Relaxed point defects in InGeS3 (P-31m)

Each is one defect in a periodic cell, named by the atoms that it adds and removes. Nearby atoms may have rearranged, and its site needn't be the most stable one. Unless it was free, the lattice is the bulk crystal's, which may come from another functional.

In in place of one Ge atom (Ge11In13S36, charge -1), loosely relaxed in r2SCAN+rVV10:
60
Lattice="9.4465 5.4539 0 0 10.9078 0 0 0 13.0974" pbc="T T T"
In 9.422 9.071 0.007
In 3.143 12.691 0.007
In 9.437 12.755 0.003
In 6.333 14.546 0.007
Ge 6.299 10.91 1.128
Ge 3.147 5.446 1.202
In 0.013 0.029 1.604
S 2.065 3.563 1.703
S 5.308 5.427 1.717
S 2.053 7.309 1.719
S 8.208 7.533 1.741
S 5.217 9.034 1.653
S 2.416 10.867 1.74
S 8.46 10.9 1.661
S 5.21 12.778 1.661
S 8.263 14.294 1.728
S 1.079 1.871 4.889
S 4.239 3.584 4.869
S 0.983 5.471 4.869
S 7.289 5.47 4.867
S 4.228 7.332 4.882
S 1.088 9.044 4.87
S 7.386 9.044 4.881
S 4.137 10.927 4.886
S 7.376 12.783 4.9
Ge 3.146 5.449 5.402
Ge 6.295 10.904 5.423
Ge 9.444 16.356 5.43
In 6.29 3.633 6.568
In 0 7.263 6.574
In 6.298 7.265 6.565
In 3.144 9.09 6.567
In 9.441 9.089 6.567
In 3.151 12.719 6.579
Ge 3.146 5.451 7.742
Ge 9.442 5.451 7.767
Ge 6.298 10.902 7.76
S 2.063 3.568 8.256
S 5.31 5.43 8.265
S 2.053 7.318 8.27
S 8.347 7.319 8.271
S 5.211 9.016 8.254
S 2.162 10.882 8.274
S 8.464 10.882 8.272
S 5.202 12.77 8.274
S 8.358 14.473 8.256
S 7.392 9.054 11.347
S 4.145 10.932 11.348
S 4.247 3.595 11.421
S 0.989 5.479 11.422
S 7.306 5.472 11.446
S 4.228 7.331 11.441
S 1.082 9.065 11.445
S 7.379 12.787 11.363
S 1.083 1.882 11.454
Ge 6.3 10.911 11.888
Ge 3.145 5.447 11.964
Ge 0.006 0.013 12.176
In 6.321 7.27 13.093
In 3.134 9.108 13.093

In in place of one Ge atom (Ge11In13S36, charge -3), loosely relaxed in r2SCAN+rVV10:
60
Lattice="9.4465 5.4539 0 0 10.9078 0 0 0 13.0974" pbc="T T T"
Ge 6.3 10.914 1.078
Ge 3.15 5.458 1.199
S 5.218 9.035 1.602
S 8.461 10.905 1.613
S 5.214 12.782 1.611
S 2.072 3.579 1.688
S 5.306 5.432 1.712
S 2.055 7.314 1.718
S 8.202 7.591 1.671
S 2.461 10.898 1.676
S 8.236 14.267 1.674
In 0.014 0.043 2.065
Ge 9.436 16.333 4.77
S 7.396 9.042 4.895
S 4.136 10.93 4.902
S 7.364 12.767 4.922
S 1.21 2.071 4.983
S 4.24 3.586 4.96
S 7.054 5.41 4.963
S 0.99 5.47 4.955
S 4.225 7.328 4.953
S 1.172 8.821 4.964
Ge 6.291 10.892 5.415
Ge 3.149 5.449 5.496
In 3.128 1.827 6.62
In 0.024 3.619 6.606
In 6.29 3.641 6.634
In 6.306 7.236 6.588
In 0.005 7.27 6.626
In 3.122 9.085 6.602
Ge 9.445 16.357 7.244
Ge 3.15 5.461 7.842
Ge 6.291 10.887 7.751
S 8.397 7.241 8.142
S 2.071 10.891 8.155
S 8.404 14.55 8.161
S 5.21 9.004 8.263
S 8.451 10.871 8.293
S 5.202 12.751 8.303
S 2.075 3.59 8.372
S 5.302 5.435 8.374
S 2.056 7.314 8.37
S 7.391 9.051 11.301
S 4.142 10.929 11.302
S 7.379 12.787 11.322
S 4.247 3.605 11.405
S 0.994 5.489 11.41
S 4.227 7.34 11.434
S 1.067 1.849 11.503
S 7.344 5.465 11.502
S 1.058 9.092 11.509
Ge 6.298 10.909 11.833
Ge 3.149 5.457 11.959
Ge 0.005 0.01 12.451
In 6.327 7.259 13.07
In 3.12 9.113 13.078
In 9.436 9.069 13.066
In 3.135 12.701 13.071
In 9.441 12.769 13.088
In 6.337 14.561 13.081

In in place of one Ge atom (Ge11In13S36, charge -2, atomic moments summing to 0.7 μB), relaxed in r2SCAN+rVV10:
60
Lattice="9.4465 5.4539 0 0 10.9078 0 0 0 13.0974" pbc="T T T"
Ge 6.302 10.914 1.094
Ge 3.147 5.451 1.185
S 5.219 9.038 1.621
S 8.463 10.908 1.631
S 5.214 12.783 1.627
S 2.071 3.575 1.695
S 5.301 5.433 1.706
S 2.06 7.31 1.709
S 8.201 7.563 1.694
S 2.44 10.877 1.695
S 8.253 14.285 1.69
In 0.014 0.037 2.049
S 1.171 2.021 4.936
S 4.237 3.588 4.93
S 7.104 5.44 4.92
S 0.988 5.465 4.926
S 4.225 7.326 4.929
S 1.166 8.871 4.921
S 7.392 9.045 4.893
S 4.139 10.929 4.899
S 7.369 12.775 4.911
Ge 9.441 16.342 4.872
Ge 6.294 10.899 5.421
Ge 3.145 5.449 5.472
In 3.139 1.822 6.605
In 0.009 3.628 6.599
In 6.285 3.633 6.61
In 0.001 7.26 6.607
In 6.299 7.256 6.589
In 3.139 9.086 6.598
Ge 9.441 16.353 7.326
Ge 3.148 5.454 7.817
Ge 6.294 10.894 7.757
S 8.389 7.252 8.155
S 2.085 10.891 8.161
S 8.393 14.532 8.16
S 2.069 3.579 8.338
S 5.307 5.432 8.34
S 2.053 7.314 8.341
S 5.212 9.012 8.269
S 8.455 10.873 8.295
S 5.198 12.755 8.299
S 7.393 9.051 11.329
S 4.141 10.932 11.328
S 7.38 12.791 11.342
S 4.252 3.6 11.408
S 0.989 5.487 11.41
S 4.229 7.337 11.431
S 1.059 1.839 11.52
S 7.36 5.467 11.51
S 1.051 9.109 11.514
Ge 6.299 10.913 11.848
Ge 3.147 5.452 11.947
Ge 0.005 0.013 12.432
In 6.319 7.258 13.076
In 3.125 9.104 13.078
In 9.436 9.075 13.087
In 3.139 12.703 13.088
In 9.445 12.764 13.091
In 6.334 14.562 13.09

In in place of one S atom (Ge12In13S35, charge +1), loosely relaxed in r2SCAN+rVV10:
60
Lattice="9.4465 5.4539 0 0 10.9078 0 0 0 13.0974" pbc="T T T"
In 9.359 9.093 0.016
In 9.391 12.754 0.026
Ge 3.129 5.41 1.113
Ge 6.233 10.892 1.072
S 2.053 3.496 1.6
S 5.267 5.408 1.635
S 2.09 7.333 1.615
S 8.043 7.465 1.614
S 5.099 9.024 1.564
S 4.992 12.675 1.611
S 8.377 10.914 1.677
S 8.193 14.389 1.674
Ge 9.339 5.544 1.901
In 2.729 10.402 2.598
S 4.226 3.6 4.845
S 0.984 5.506 4.838
S 7.28 5.491 4.787
S 7.42 9.049 4.799
S 1.158 9.087 4.81
S 7.415 12.818 4.831
S 1.123 1.926 4.851
S 4.225 7.369 4.857
S 4.17 10.953 4.901
Ge 0.004 0.038 5.29
Ge 6.376 10.92 5.339
Ge 3.146 5.478 5.369
In 6.302 3.656 6.503
In 6.322 7.282 6.504
In 9.44 9.116 6.543
In 3.125 1.878 6.604
In 3.145 9.079 6.608
In 9.437 12.697 6.565
Ge 0.004 0.011 7.641
Ge 3.16 5.48 7.712
Ge 6.299 10.919 7.679
S 5.332 5.45 8.209
S 8.364 7.324 8.198
S 5.239 9.03 8.201
S 2.156 10.911 8.224
S 8.451 10.893 8.245
S 5.217 12.786 8.211
S 8.376 14.492 8.175
S 2.05 3.619 8.257
S 2.042 7.333 8.259
S 4.303 3.665 11.245
S 4.285 7.226 11.241
S 7.374 9.045 11.291
S 4.121 10.91 11.269
S 0.921 5.502 11.382
S 7.337 12.798 11.357
S 1.04 1.844 11.549
S 7.519 5.404 11.511
S 1.06 9.118 11.572
Ge 6.292 10.898 11.826
Ge 3.084 5.434 11.863
Ge 0.098 10.928 12.533
In 3.242 1.968 12.786
In 3.256 8.935 12.786
In 6.317 7.173 12.922
In 6.319 3.671 13.061

In in place of one S atom (Ge12In13S35, charge +3), relaxed in r2SCAN+rVV10:
60
Lattice="9.4465 5.4539 0 0 10.9078 0 0 0 13.0974" pbc="T T T"
In 6.362 7.216 0.035
In 9.415 9.11 0.036
In 9.434 12.693 0.021
Ge 3.187 5.442 1.095
Ge 6.208 10.882 1.158
Ge 0.083 10.908 1.382
S 2.101 3.521 1.566
S 2.098 7.345 1.586
S 5.045 9.034 1.623
S 5.33 5.402 1.691
S 8.367 10.888 1.732
S 4.918 12.648 1.673
S 8.37 14.456 1.734
S 8.357 7.32 1.762
In 2.334 11.054 3.069
S 1.158 9.157 4.7
S 1.107 1.839 4.781
S 4.183 3.571 4.849
S 7.23 5.486 4.789
S 4.186 7.351 4.844
S 7.444 9.027 4.807
S 0.944 5.504 4.891
S 4.176 10.932 4.88
S 7.446 12.826 4.854
Ge 6.411 10.915 5.303
Ge 3.121 5.46 5.383
Ge 9.37 5.456 5.356
In 6.275 3.651 6.507
In 6.282 7.269 6.507
In 3.121 1.89 6.631
In 3.106 9.023 6.59
In 9.404 9.175 6.622
In 9.397 12.644 6.666
Ge 3.158 5.463 7.724
Ge 9.441 5.461 7.69
Ge 6.231 10.912 7.66
S 5.326 5.432 8.222
S 8.355 7.332 8.202
S 5.201 9.017 8.184
S 2.161 10.888 8.194
S 5.198 12.787 8.219
S 8.358 14.491 8.203
S 2.024 3.606 8.267
S 2.028 7.313 8.276
S 8.368 10.886 8.308
S 4.383 3.669 11.244
S 4.392 7.205 11.252
S 4.157 10.896 11.289
S 1.084 1.901 11.423
S 0.978 5.472 11.374
S 1.124 9.028 11.425
S 7.391 9.009 11.431
S 7.367 12.796 11.44
S 7.469 5.463 11.495
Ge 3.156 5.44 11.842
Ge 6.306 10.89 11.913
Ge 0.165 10.904 12.102
In 3.278 1.984 12.728
In 3.306 8.882 12.75
In 6.361 3.691 13.095

In in place of one S atom (Ge12In13S35, charge -1), relaxed in r2SCAN+rVV10:
60
Lattice="9.4465 5.4539 0 0 10.9078 0 0 0 13.0974" pbc="T T T"
In 9.329 9.037 0.016
Ge 6.21 10.824 1.053
Ge 3.038 5.366 1.193
S 2.014 3.374 1.551
S 8.1 7.36 1.608
S 8.363 10.912 1.629
S 4.965 12.62 1.551
S 8.176 14.417 1.625
Ge 0.019 0.034 1.671
S 5.188 5.366 1.701
S 5.274 8.959 1.749
S 1.913 7.188 1.77
In 2.743 10.016 2.523
S 7.354 5.516 4.819
S 7.482 9.083 4.845
S 1.185 1.911 4.885
S 4.301 3.634 4.864
S 1.044 5.503 4.889
S 4.281 7.39 4.871
S 1.153 9.044 4.924
S 4.25 11.005 4.938
S 7.485 12.828 4.876
Ge 0.065 0.041 5.365
Ge 3.208 5.498 5.397
Ge 6.432 10.954 5.416
In 6.378 3.686 6.533
In 6.391 7.317 6.524
In 3.228 1.887 6.61
In 0.075 3.679 6.562
In 0.046 7.297 6.634
In 3.228 9.123 6.609
Ge 0.056 0.038 7.711
Ge 3.231 5.507 7.741
Ge 6.387 10.958 7.751
S 5.398 5.497 8.238
S 8.429 7.366 8.232
S 5.314 9.055 8.223
S 2.217 10.931 8.247
S 5.307 12.843 8.245
S 2.137 3.631 8.27
S 2.124 7.359 8.292
S 8.542 10.916 8.301
S 8.395 14.55 8.257
S 4.267 11.014 10.913
S 4.209 3.675 11.298
S 7.38 9.018 11.292
S 0.805 9.059 11.299
S 0.963 1.809 11.43
S 0.905 5.462 11.398
S 4.127 7.352 11.392
S 7.346 12.785 11.382
S 7.273 5.472 11.508
Ge 6.282 10.877 11.793
Ge 3.044 5.477 11.952
Ge 9.393 5.422 12.31
In 2.986 9.384 12.703
In 3.174 12.66 12.718
In 6.178 7.263 13.026
In 6.223 3.642 13.059
In 9.39 12.751 13.09

In in place of one S atom (Ge12In13S35, charge +2, atomic moments summing to 0.7 μB), relaxed in r2SCAN+rVV10:
60
Lattice="9.4465 5.4539 0 0 10.9078 0 0 0 13.0974" pbc="T T T"
In 9.376 9.101 0.035
In 9.37 12.728 0.002
Ge 3.14 5.446 1.101
Ge 6.195 10.921 1.116
Ge 0.014 0.021 1.56
S 2.057 3.537 1.6
S 2.073 7.381 1.563
S 4.992 9.09 1.604
S 4.98 12.729 1.62
S 5.279 5.438 1.666
S 8.205 7.376 1.688
S 8.348 10.901 1.704
S 8.257 14.427 1.692
In 2.614 10.31 2.784
S 1.119 1.907 4.829
S 4.223 3.602 4.847
S 7.28 5.496 4.792
S 7.419 9.044 4.801
S 1.152 9.123 4.803
S 0.977 5.521 4.854
S 4.213 7.378 4.866
S 4.168 10.955 4.904
S 7.433 12.817 4.853
Ge 9.431 5.51 5.348
Ge 6.384 10.917 5.337
Ge 3.143 5.479 5.375
In 6.301 3.661 6.506
In 6.323 7.279 6.515
In 9.444 9.113 6.537
In 3.121 1.89 6.606
In 3.152 9.067 6.634
In 9.421 12.659 6.625
Ge 0.009 0.011 7.688
Ge 3.17 5.478 7.716
Ge 6.283 10.922 7.681
S 5.34 5.448 8.215
S 8.37 7.332 8.213
S 5.245 9.026 8.211
S 2.168 10.912 8.228
S 5.213 12.793 8.212
S 8.375 14.49 8.194
S 2.047 3.621 8.252
S 2.044 7.326 8.27
S 8.433 10.866 8.265
S 4.314 3.666 11.247
S 4.338 7.202 11.228
S 4.109 10.925 11.272
S 0.928 5.489 11.381
S 7.359 9.025 11.375
S 1.06 9.062 11.45
S 7.322 12.79 11.384
S 1.049 1.882 11.474
S 7.454 5.424 11.474
Ge 3.102 5.441 11.849
Ge 6.269 10.893 11.869
Ge 0.106 10.912 12.257
In 3.261 8.907 12.694
In 3.232 1.99 12.781
In 6.339 7.177 13.03
In 6.309 3.675 13.082

Ge in place of one S atom (Ge13In12S35, charge +2), relaxed in r2SCAN+rVV10:
60
Lattice="9.4465 5.4539 0 0 10.9078 0 0 0 13.0974" pbc="T T T"
In 0.139 3.546 0.045
In 6.58 7.096 0.001
Ge 3.36 5.344 1.118
Ge 6.382 10.846 1.091
S 2.26 3.463 1.62
S 2.238 7.265 1.567
S 5.191 8.991 1.559
Ge 0.401 10.781 1.636
S 5.187 12.654 1.611
S 5.487 5.348 1.691
S 8.5 7.233 1.713
S 8.532 10.809 1.674
S 8.471 14.342 1.659
Ge 2.766 9.377 3.125
S 0.915 2.05 4.824
S 4.02 3.742 4.789
S 0.726 5.632 4.834
S 7.089 5.619 4.778
S 3.932 7.543 4.806
S 7.202 9.145 4.779
S 7.215 12.912 4.836
S 0.93 9.204 4.869
S 3.94 11.061 4.858
Ge 2.892 5.596 5.312
Ge 9.244 5.651 5.327
Ge 6.145 11.016 5.323
In 6.09 3.766 6.462
In 6.174 7.409 6.511
In 9.245 9.205 6.532
In 2.918 2.011 6.556
In 9.194 12.749 6.637
In 2.939 9.22 6.716
Ge 2.961 5.602 7.658
Ge 9.26 5.566 7.675
Ge 6.074 11.026 7.666
S 5.136 5.575 8.143
S 1.869 3.74 8.222
S 8.183 7.431 8.219
S 5.058 9.113 8.206
S 4.99 12.898 8.178
S 8.158 14.598 8.17
S 1.835 7.425 8.266
S 8.22 10.952 8.262
S 1.96 11.055 8.255
S 4.313 10.87 11.246
S 4.508 3.6 11.266
S 4.565 7.123 11.254
S 7.509 12.713 11.347
S 1.135 5.411 11.384
S 7.562 8.933 11.389
S 1.255 1.8 11.495
S 7.67 5.357 11.505
S 1.268 8.978 11.458
Ge 6.474 10.811 11.845
Ge 3.305 5.381 11.862
Ge 0.316 10.826 12.325
In 3.48 8.859 12.655
In 3.429 12.82 12.803
In 0.084 7.196 13.059
In 6.521 14.495 13.086

Ge in place of one S atom (Ge13In12S35, charge +4), loosely relaxed in r2SCAN+rVV10:
60
Lattice="9.4465 5.4539 0 0 10.9078 0 0 0 13.0974" pbc="T T T"
In 6.339 3.699 0.002
In 9.406 12.732 0.001
In 0.033 3.68 0.102
In 6.415 7.229 0.06
Ge 3.233 5.508 1.156
Ge 6.265 10.978 1.151
Ge 0.138 10.866 1.486
S 2.156 7.5 1.567
S 5.048 9.152 1.613
S 2.145 3.613 1.668
S 5.376 5.484 1.72
S 8.422 10.925 1.732
S 5.076 12.793 1.658
S 8.336 14.454 1.707
S 8.415 7.316 1.775
Ge 2.523 9.802 2.968
S 1.042 1.919 4.803
S 4.147 3.581 4.823
S 7.205 5.48 4.773
S 7.345 9.012 4.79
S 1.067 9.121 4.751
S 4.064 10.865 4.83
S 0.882 5.514 4.888
S 4.106 7.353 4.858
S 7.376 12.777 4.865
Ge 9.353 5.534 5.307
Ge 6.286 10.878 5.276
Ge 3.058 5.444 5.38
In 6.227 3.635 6.48
In 6.259 7.254 6.511
In 9.375 9.076 6.538
In 3.03 1.868 6.572
In 3.084 9.013 6.664
In 9.333 12.561 6.711
Ge 3.105 5.436 7.738
Ge 9.391 5.423 7.665
Ge 6.173 10.899 7.665
S 5.281 5.422 8.204
S 8.317 7.284 8.213
S 5.174 8.991 8.203
S 2.107 10.882 8.196
S 5.119 12.769 8.19
S 8.306 14.451 8.171
S 1.976 3.586 8.265
S 1.982 7.285 8.301
S 8.317 10.8 8.278
S 4.354 3.709 11.29
S 4.449 7.222 11.253
S 4.195 10.986 11.271
S 0.995 5.51 11.427
S 1.132 9.056 11.415
S 7.386 12.827 11.391
S 1.142 1.918 11.51
S 7.503 5.475 11.534
S 7.436 9.023 11.46
Ge 3.174 5.504 11.888
Ge 6.351 10.921 11.88
Ge 0.201 10.918 12.148
In 3.37 8.972 12.635
In 3.313 2.026 12.851

Ge in place of one S atom (Ge13In12S35, charge -2), relaxed in r2SCAN+rVV10:
60
Lattice="9.4465 5.4539 0 0 10.9078 0 0 0 13.0974" pbc="T T T"
In 6.254 7.289 0.03
In 9.442 9.034 0.003
In 3.055 12.592 0.001
In 9.44 12.738 0.012
In 6.266 14.523 0.041
Ge 6.303 10.9 1.146
Ge 3.072 5.436 1.274
Ge 0.142 10.915 1.285
S 8.297 7.297 1.643
S 8.478 10.868 1.641
S 8.332 14.499 1.631
S 5.25 5.429 1.749
S 5.291 9.02 1.723
S 2.018 3.559 1.763
S 1.988 7.28 1.762
S 5.373 12.783 1.805
Ge 2.516 10.768 1.884
S 7.3 5.47 4.831
S 1.1 1.877 4.875
S 4.251 3.588 4.852
S 0.995 5.467 4.862
S 4.235 7.336 4.861
S 1.112 9.038 4.864
S 7.416 9.049 4.851
S 4.171 10.934 4.886
S 7.413 12.787 4.876
Ge 3.158 5.451 5.382
Ge 0.013 10.902 5.374
Ge 6.335 10.911 5.407
In 6.318 7.265 6.528
In 6.31 14.546 6.541
In 0.01 3.639 6.557
In 0.014 7.262 6.562
In 3.166 9.093 6.556
In 3.17 12.725 6.563
Ge 3.167 5.454 7.722
Ge 0.007 10.903 7.715
Ge 6.324 10.908 7.748
S 2.086 3.572 8.245
S 5.326 5.436 8.246
S 8.352 7.311 8.235
S 5.242 9.01 8.221
S 2.169 10.885 8.245
S 5.227 12.781 8.25
S 8.361 14.481 8.226
S 2.069 7.315 8.253
S 8.484 10.883 8.278
S 4.22 10.911 11.122
S 0.895 9.036 11.246
S 0.949 1.868 11.297
S 0.976 5.453 11.408
S 4.165 7.305 11.444
S 7.388 9.036 11.389
S 7.377 12.777 11.417
S 4.173 3.533 11.489
S 7.199 5.471 11.469
Ge 6.266 10.896 11.891
Ge 3.105 5.42 12.032
Ge 9.387 5.454 12.01
In 3.007 9.177 12.914

Ge in place of one S atom (Ge13In12S35, charge -4), loosely relaxed in r2SCAN+rVV10:
60
Lattice="9.4465 5.4539 0 0 10.9078 0 0 0 13.0974" pbc="T T T"
In 9.412 9.024 0.027
In 3.027 12.575 0.005
In 6.26 14.511 0.001
In 9.41 12.736 0.055
Ge 6.275 10.879 1.129
Ge 3.061 5.428 1.268
Ge 0.114 10.905 1.309
S 8.259 7.283 1.639
S 5.281 8.965 1.63
S 5.24 5.42 1.714
S 8.444 10.854 1.66
S 5.379 12.796 1.734
S 8.293 14.508 1.658
S 2.005 3.555 1.767
S 1.979 7.266 1.772
Ge 2.491 10.747 1.893
S 4.557 10.858 4.257
S 1.021 1.864 4.808
S 4.257 3.584 4.854
S 1.043 5.488 4.892
S 7.285 5.471 4.893
S 4.189 7.434 4.918
S 7.572 9.021 4.894
S 1.132 9.114 4.924
S 7.56 12.829 4.9
Ge 6.443 10.915 5.265
Ge 3.205 5.486 5.396
Ge 9.442 5.483 5.494
In 3.22 12.443 6.433
In 6.266 7.321 6.504
In 6.281 14.517 6.53
In 0.097 3.606 6.603
In 0.098 7.308 6.621
In 3.167 9.538 6.634
Ge 6.369 10.942 7.63
Ge 3.152 5.444 7.73
Ge 9.393 5.463 7.863
S 2.162 3.498 8.205
S 5.314 5.447 8.238
S 8.254 7.35 8.242
S 5.276 9.087 8.219
S 8.524 10.884 8.238
S 8.264 14.469 8.224
S 2.117 7.339 8.267
S 5.303 12.771 8.262
S 1.867 10.825 8.805
S 4.2 10.908 11.129
S 0.843 8.975 11.314
S 0.909 1.87 11.352
S 0.942 5.435 11.432
S 7.195 5.454 11.434
S 4.131 7.286 11.416
S 7.381 9.03 11.367
S 7.372 12.751 11.402
S 4.142 3.522 11.478
Ge 6.256 10.883 11.875
Ge 3.075 5.407 12.023
Ge 9.368 5.429 12.033
In 2.995 9.169 12.907
In 6.247 7.27 13.063

Ge in place of one S atom (Ge13In12S35, charge +3, atomic moments summing to 0.7 μB), loosely relaxed in r2SCAN+rVV10:
60
Lattice="9.4465 5.4539 0 0 10.9078 0 0 0 13.0974" pbc="T T T"
In 0.127 3.561 0.062
Ge 3.349 5.318 1.103
Ge 6.38 10.846 1.119
Ge 0.287 10.794 1.543
S 2.246 3.435 1.613
S 2.252 7.252 1.563
S 5.191 8.989 1.575
S 5.185 12.655 1.624
S 5.482 5.344 1.683
S 8.461 7.23 1.702
S 8.53 10.808 1.701
S 8.454 14.351 1.664
Ge 2.883 9.272 3.216
S 0.928 2.054 4.827
S 4.034 3.749 4.771
S 0.727 5.641 4.826
S 7.097 5.643 4.797
S 3.913 7.568 4.799
S 7.219 9.138 4.79
S 3.958 11.034 4.848
S 7.215 12.915 4.812
S 0.933 9.21 4.886
Ge 2.889 5.591 5.284
Ge 9.253 5.662 5.345
Ge 6.165 11.013 5.319
In 6.11 3.769 6.45
In 9.263 9.23 6.538
In 2.924 2.014 6.551
In 6.23 7.431 6.558
In 9.197 12.781 6.616
In 2.952 9.244 6.755
Ge 2.983 5.622 7.64
Ge 9.264 5.573 7.692
Ge 6.098 11.039 7.661
S 5.154 5.582 8.126
S 1.895 3.759 8.208
S 8.22 7.453 8.25
S 5.081 9.128 8.219
S 4.997 12.905 8.159
S 8.165 14.604 8.181
S 1.844 7.43 8.255
S 8.242 10.976 8.263
S 1.967 11.074 8.267
S 4.491 3.586 11.25
S 4.539 7.117 11.241
S 4.296 10.856 11.26
S 1.114 5.403 11.39
S 7.544 8.92 11.414
S 7.499 12.706 11.37
S 1.244 1.811 11.481
S 7.639 5.347 11.494
S 1.26 8.959 11.452
Ge 3.29 5.366 11.85
Ge 6.454 10.803 11.865
Ge 0.308 10.826 12.191
In 3.474 8.843 12.677
In 3.431 12.809 12.808
In 6.526 7.091 13.084
In 0.076 7.17 13.083
In 6.475 14.476 13.082

Ge in place of one S atom (Ge13In12S35, charge +1, atomic moments summing to 0.6 μB), loosely relaxed in r2SCAN+rVV10:
60
Lattice="9.4465 5.4539 0 0 10.9078 0 0 0 13.0974" pbc="T T T"
In 6.441 14.497 0.019
In 0.071 3.541 0.068
Ge 6.354 10.82 1.125
Ge 3.283 5.33 1.211
S 2.205 3.399 1.622
Ge 0.315 10.808 1.632
S 5.124 12.617 1.611
S 5.421 5.336 1.733
S 8.388 7.251 1.688
S 5.319 8.918 1.705
S 8.511 10.838 1.678
S 8.408 14.348 1.663
S 2.069 7.146 1.784
Ge 2.85 9.418 2.644
S 0.966 2.021 4.824
S 4.1 3.714 4.797
S 0.83 5.592 4.833
S 7.159 5.596 4.784
S 4.059 7.483 4.815
S 0.993 9.174 4.819
S 7.278 9.155 4.799
S 4.013 11.044 4.81
S 7.266 12.911 4.817
Ge 2.996 5.573 5.334
Ge 9.319 5.599 5.319
Ge 6.195 11.021 5.321
In 2.997 1.973 6.524
In 6.162 3.761 6.479
In 6.203 7.392 6.49
In 9.312 9.207 6.533
In 3.02 9.21 6.589
In 9.287 12.789 6.56
Ge 3.029 5.58 7.676
Ge 9.32 5.563 7.663
Ge 6.15 11.026 7.661
S 1.939 3.708 8.219
S 5.199 5.564 8.177
S 1.915 7.43 8.222
S 8.234 7.426 8.203
S 5.109 9.122 8.184
S 2.032 11.023 8.208
S 8.301 10.982 8.236
S 5.06 12.894 8.178
S 8.232 14.591 8.17
S 4.276 10.908 11.21
S 4.43 3.672 11.299
S 1.079 5.416 11.43
S 4.4 7.25 11.391
S 1.119 8.986 11.408
S 7.515 8.956 11.379
S 7.436 12.722 11.378
S 1.179 1.797 11.489
S 7.543 5.373 11.513
Ge 6.41 10.81 11.871
Ge 3.23 5.437 11.96
Ge 0.201 10.831 12.312
In 3.281 9.069 12.778
In 3.371 12.82 12.778
In 6.466 7.124 13.077
In 0.033 7.219 13.062

Ge in place of one S atom (Ge13In12S35, charge -1, atomic moments summing to 0.6 μB), loosely relaxed in r2SCAN+rVV10:
60
Lattice="9.4465 5.4539 0 0 10.9078 0 0 0 13.0974" pbc="T T T"
In 6.251 3.635 0.001
In 6.246 7.268 0.005
In 9.421 9.058 0.016
In 9.435 12.748 0.011
Ge 6.291 10.881 1.122
Ge 3.086 5.424 1.23
Ge 0.062 10.924 1.381
S 8.274 14.466 1.648
S 2.036 3.498 1.686
S 5.248 5.41 1.732
S 2.003 7.3 1.722
S 8.241 7.327 1.663
S 5.229 9.021 1.682
S 8.451 10.889 1.668
S 5.208 12.732 1.695
Ge 2.473 10.703 2.035
S 7.3 5.474 4.84
S 1.103 1.879 4.876
S 4.251 3.587 4.852
S 0.999 5.468 4.857
S 4.238 7.337 4.861
S 1.114 9.041 4.861
S 7.415 9.045 4.854
S 4.176 10.935 4.899
S 7.406 12.79 4.872
Ge 3.161 5.453 5.385
Ge 0.015 10.904 5.378
Ge 6.341 10.909 5.41
In 6.316 7.267 6.539
In 6.309 14.548 6.543
In 0.013 3.64 6.557
In 0.018 7.259 6.559
In 3.17 9.087 6.562
In 3.172 12.73 6.57
Ge 3.171 5.455 7.725
Ge 0.016 10.904 7.718
Ge 6.326 10.911 7.747
S 2.084 3.575 8.248
S 8.363 7.312 8.24
S 5.245 9.016 8.232
S 2.177 10.884 8.248
S 8.371 14.479 8.225
S 5.332 5.435 8.253
S 2.07 7.316 8.257
S 8.488 10.884 8.274
S 5.231 12.783 8.253
S 4.238 10.928 11.148
S 0.954 9.059 11.325
S 1.005 1.852 11.391
S 4.193 3.568 11.422
S 0.963 5.465 11.415
S 4.176 7.32 11.427
S 7.407 9.024 11.372
S 7.389 12.794 11.408
S 7.244 5.476 11.462
Ge 6.317 10.895 11.873
Ge 3.103 5.433 11.99
Ge 9.397 5.448 12.095
In 3.071 9.202 12.906
In 3.116 12.58 13.004

Ge in place of one S atom (Ge13In12S35, charge -5, atomic moments summing to 0.7 μB), loosely relaxed in r2SCAN+rVV10:
60
Lattice="9.4465 5.4539 0 0 10.9078 0 0 0 13.0974" pbc="T T T"
In 3.03 12.573 0.033
In 9.414 9.03 0.057
In 9.411 12.746 0.058
Ge 6.277 10.89 1.138
Ge 3.065 5.431 1.265
Ge 0.107 10.909 1.324
S 8.244 7.284 1.65
S 5.28 8.977 1.634
S 5.245 5.427 1.699
S 8.443 10.866 1.676
S 5.377 12.815 1.717
S 8.278 14.517 1.652
S 2.015 3.561 1.784
S 1.985 7.269 1.769
Ge 2.483 10.745 1.925
S 4.53 10.908 4.208
S 0.975 1.861 4.747
S 4.285 3.596 4.83
S 1.009 9.071 4.764
S 1.062 5.473 4.867
S 7.279 5.475 4.943
S 4.235 7.379 4.865
S 7.536 9.039 4.88
S 7.521 12.812 4.901
Ge 6.384 10.916 5.275
Ge 3.23 5.472 5.381
Ge 0.019 10.911 5.464
In 3.215 12.397 6.449
In 6.269 7.335 6.519
In 0.105 3.59 6.568
In 0.101 7.322 6.554
In 3.159 9.441 6.649
In 6.269 14.503 6.551
Ge 6.364 10.915 7.649
Ge 3.131 5.443 7.722
Ge 0.017 0.009 7.846
S 2.124 3.535 8.236
S 5.295 5.444 8.246
S 8.289 7.332 8.212
S 8.544 10.894 8.176
S 8.304 14.481 8.2
S 2.078 7.321 8.273
S 5.387 9.043 8.323
S 5.363 12.762 8.324
S 1.871 10.902 8.901
S 4.203 10.916 11.151
S 0.845 8.987 11.32
S 0.911 1.892 11.388
S 0.936 5.443 11.443
S 7.201 5.463 11.435
S 4.121 7.295 11.421
S 7.391 9.036 11.387
S 7.388 12.748 11.394
S 4.132 3.524 11.474
Ge 6.264 10.889 11.883
Ge 3.07 5.409 12.02
Ge 9.373 5.441 12.045
In 2.987 9.182 12.921
In 6.241 7.278 13.065
In 6.26 14.511 13.076
